Relaxed structures: P-62m SrAs(10-10) on Pn-3m Cu2O(110)

1 cell of SrAs(10-10) on 2 of Cu2O(110), with [0001] along [1-10]; the film is strained by +2.6% and −3.9% in the plane and +0.3% along its normal. The learned potential PET-MAD placed the film on the substrate, for up to three pairs of terminations. DFT then relaxed up to 6 Å on each side of the interface, with the rest of the substrate held and the rest of the film rigid, and the same atoms of each slab alone.

The interface (24 As, 64 Cu, 32 O and 24 Sr atoms), relaxed in r2SCAN+rVV10:
144
Lattice="0 5.996 0 -8.4796 0 0 0 0 64" pbc="T T F"
Cu -6.662 3.002 7.001
Cu -2.422 3.002 7.001
O -6.235 0.005 7.683
O -1.995 0.005 7.683
O -8.43 3.002 7.654
O -4.191 3.002 7.654
Cu -5.117 1.411 7.812
Cu -0.877 1.411 7.812
Cu -5.115 4.595 7.816
Cu -0.875 4.595 7.816
Cu -7.337 0.005 9.13
Cu -3.097 0.005 9.13
Cu -7.556 2.997 9.316
Cu -3.316 2.997 9.316
O -8.429 0.005 10.63
O -4.189 0.005 10.63
Cu -5.24 1.518 10.673
Cu -1 1.518 10.673
O -6.327 3.004 10.697
O -2.087 3.004 10.697
Cu -5.236 4.486 10.668
Cu -0.996 4.486 10.668
Cu -7.42 0 12.152
Cu -3.18 0 12.152
Cu -7.42 2.998 12.152
Cu -3.18 2.998 12.152
O -6.36 0 13.651
O -2.12 0 13.651
Cu -5.3 1.499 13.651
Cu -1.06 1.499 13.651
O -4.24 2.998 13.651
O 0 2.998 13.651
Cu -5.3 4.497 13.651
Cu -1.06 4.497 13.651
Cu -7.42 0 15.15
Cu -3.18 0 15.15
Cu -7.42 2.998 15.15
Cu -3.18 2.998 15.15
O -4.24 0 16.649
O 0 0 16.649
Cu -5.3 1.499 16.649
Cu -1.06 1.499 16.649
O -6.36 2.998 16.649
O -2.12 2.998 16.649
Cu -5.3 4.497 16.649
Cu -1.06 4.497 16.649
Cu -7.42 0 18.148
Cu -3.18 0 18.148
Cu -7.42 2.998 18.148
Cu -3.18 2.998 18.148
O -6.36 0 19.647
O -2.12 0 19.647
Cu -5.3 1.499 19.647
Cu -1.06 1.499 19.647
O -4.24 2.998 19.647
O 0 2.998 19.647
Cu -5.3 4.497 19.647
Cu -1.06 4.497 19.647
Cu -7.42 0 21.146
Cu -3.18 0 21.146
Cu -7.42 2.998 21.146
Cu -3.18 2.998 21.146
O -4.24 0 22.645
O 0 0 22.645
Cu -5.3 1.499 22.645
Cu -1.06 1.499 22.645
O -6.36 2.998 22.645
O -2.12 2.998 22.645
Cu -5.3 4.497 22.645
Cu -1.06 4.497 22.645
Cu -7.42 0 24.144
Cu -3.18 0 24.144
Cu -7.42 2.998 24.144
Cu -3.18 2.998 24.144
O -6.303 0.005 25.556
Cu -5.295 1.503 25.576
O -4.29 3.003 25.561
Cu -5.292 4.505 25.574
Cu -1.063 1.491 25.693
O -8.422 2.992 25.703
Cu -1.065 4.491 25.692
O -2.189 5.99 25.71
Cu -3.273 2.989 27.067
Cu -7.328 5.987 27.054
Cu -7.436 2.989 27.329
Cu -3.261 5.987 27.279
Cu -5.34 1.542 28.147
Cu -5.33 4.437 28.14
Cu -1.05 1.462 28.446
Cu -1.053 4.485 28.446
O -2.207 2.972 28.486
O -8.347 5.97 28.501
O -6.393 2.994 28.929
O -4.347 5.991 28.858
Cu -2.629 5.97 29.864
Cu -8.151 2.974 29.998
Sr -3.751 2.968 30.482
Sr -6.714 5.964 30.519
As -1.066 1.328 31.137
As -1.069 4.619 31.137
As -5.363 1.703 33.047
As -5.362 4.234 33.046
Sr -8.218 2.97 33.333
Sr -2.771 5.971 33.275
Sr -6.712 5.961 35.434
As -1.103 1.24 35.572
As -1.137 4.694 35.567
Sr -3.867 2.966 35.699
Sr -8.106 2.964 37.834
As -5.343 1.241 37.96
As -5.376 4.695 37.961
Sr -2.472 5.963 38.094
As -1.133 1.728 40.352
Sr -4.088 2.971 40.354
As -1.112 4.214 40.352
Sr -6.944 5.976 40.352
Sr -2.472 5.961 42.609
As -5.343 1.24 42.746
As -5.377 4.694 42.742
Sr -8.107 2.966 42.873
Sr -3.866 2.964 45.008
As -1.103 1.241 45.134
As -1.136 4.695 45.136
Sr -6.711 5.963 45.269
As -5.373 1.728 47.526
Sr -8.328 2.971 47.528
As -5.352 4.214 47.526
Sr -2.704 5.976 47.527
Sr -6.712 5.961 49.783
As -1.103 1.24 49.921
As -1.137 4.694 49.917
Sr -3.867 2.966 50.048
Sr -8.106 2.964 52.183
As -5.343 1.241 52.309
As -5.376 4.695 52.31
Sr -2.472 5.963 52.444
Sr -6.968 5.971 54.625
Sr -4.109 2.97 54.683
As -1.137 1.721 54.793
As -1.14 4.221 54.799
Sr -2.688 5.973 56.892
As -5.386 1.214 56.978
As -5.387 4.729 56.966
Sr -7.785 2.971 57.084

The strained slab of P-62m SrAs(10-10) alone (24 As and 24 Sr atoms), relaxed in r2SCAN+rVV10:
48
Lattice="0 5.996 0 -8.4796 0 0 0 0 40.32" pbc="T T F"
Sr -3.55 2.964 7.023
As -1.161 1.223 7.078
As -1.16 4.705 7.088
Sr -6.968 5.961 7.233
As -5.388 1.708 9.317
As -5.388 4.215 9.315
Sr -8.385 2.962 9.394
Sr -2.712 5.964 9.442
Sr -6.73 5.953 11.655
As -1.122 1.232 11.793
As -1.155 4.686 11.789
Sr -3.885 2.958 11.92
Sr -8.124 2.956 14.055
As -5.361 1.233 14.181
As -5.394 4.687 14.182
Sr -2.49 5.955 14.316
As -1.151 1.72 16.573
Sr -4.107 2.963 16.575
As -1.131 4.206 16.573
Sr -6.962 5.968 16.573
Sr -2.49 5.953 18.83
As -5.362 1.232 18.968
As -5.395 4.686 18.963
Sr -8.125 2.958 19.095
Sr -3.884 2.956 21.23
As -1.121 1.233 21.356
As -1.154 4.687 21.357
Sr -6.73 5.955 21.49
As -5.391 1.72 23.748
Sr -8.347 2.963 23.75
As -5.37 4.206 23.748
Sr -2.722 5.968 23.748
Sr -6.73 5.953 26.005
As -1.122 1.232 26.142
As -1.155 4.686 26.138
Sr -3.885 2.958 26.269
Sr -8.124 2.956 28.404
As -5.361 1.233 28.53
As -5.394 4.687 28.532
Sr -2.49 5.955 28.665
Sr -6.986 5.963 30.846
Sr -4.128 2.962 30.904
As -1.155 1.713 31.014
As -1.158 4.213 31.02
Sr -2.706 5.965 33.114
As -5.404 1.206 33.199
As -5.406 4.721 33.188
Sr -7.803 2.963 33.305
